Relaxed crystal structures

Ra2Ge (Fm-3m), relaxed in r2SCAN:
{"group": "Fm-3m", "cell": {"a": 8.255}, "sites": [["Ra", "8c", 0.25, 0.25, 0.25], ["Ge", "4a", 0, 0, 0]]}

CaZn4Ga2Ge2 (P4/mmm), relaxed in r2SCAN:
{"group": "P4/mmm", "cell": {"a": 4.088, "c": 9.588}, "sites": [["Ca", "1a", 0, 0, 0], ["Ge", "2h", 0.5, 0.5, 0.132], ["Zn", "4i", 0, 0.5, 0.2969], ["Ga", "1b", 0, 0, 0.5], ["Ga", "1d", 0.5, 0.5, 0.5]]}

CaZn4Al2Ge2 (P4/mmm), relaxed in r2SCAN:
{"group": "P4/mmm", "cell": {"a": 4.036, "c": 9.619}, "sites": [["Ca", "1a", 0, 0, 0], ["Ge", "2h", 0.5, 0.5, 0.1312], ["Zn", "4i", 0, 0.5, 0.3003], ["Al", "1b", 0, 0, 0.5], ["Al", "1d", 0.5, 0.5, 0.5]]}

CaHgGe (P63/mmc), relaxed in r2SCAN:
{"group": "P6_3/mmc", "cell": {"a": 4.527, "c": 8.221}, "sites": [["Ca", "2a", 0, 0, 0], ["Hg", "2c", "1/3", "2/3", 0.25], ["Ge", "2d", "1/3", "2/3", 0.75]]}

Mg2Ge (P63/mmc), relaxed in PBEsol:
{"group": "P6_3/mmc", "cell": {"a": 4.701, "c": 6.02}, "sites": [["Mg", "2a", 0, 0, 0], ["Mg", "2c", "1/3", "2/3", 0.25], ["Ge", "2d", "1/3", "2/3", 0.75]]}

CaY2Zn4Ge2 (P-3m1), relaxed in r2SCAN:
{"group": "P-3m1", "cell": {"a": 4.255, "c": 11.87}, "sites": [["Ca", "1a", 0, 0, 0], ["Y", "2c", 0, 0, 0.34], ["Zn", "2d", "1/3", "2/3", 0.1974], ["Ge", "2d", "1/3", "2/3", 0.8309], ["Zn", "2d", "1/3", "2/3", 0.4864]]}

BaCd3Ge2 (P6/mmm), relaxed in r2SCAN:
{"group": "P6/mmm", "cell": {"a": 6.347, "c": 4.385}, "sites": [["Ba", "1a", 0, 0, 0], ["Ge", "2c", "1/3", "2/3", 0], ["Cd", "3g", 0.5, 0, 0.5]]}

BaHgGe (P63/mmc), relaxed in r2SCAN:
{"group": "P6_3/mmc", "cell": {"a": 4.698, "c": 9.552}, "sites": [["Ba", "2a", 0, 0, 0], ["Hg", "2c", "1/3", "2/3", 0.25], ["Ge", "2d", "1/3", "2/3", 0.75]]}

BaHgGe (P-6m2), relaxed in r2SCAN:
{"group": "P-6m2", "cell": {"a": 4.648, "c": 4.902}, "sites": [["Ba", "1a", 0, 0, 0], ["Hg", "1d", "1/3", "2/3", 0.5], ["Ge", "1f", "2/3", "1/3", 0.5]]}
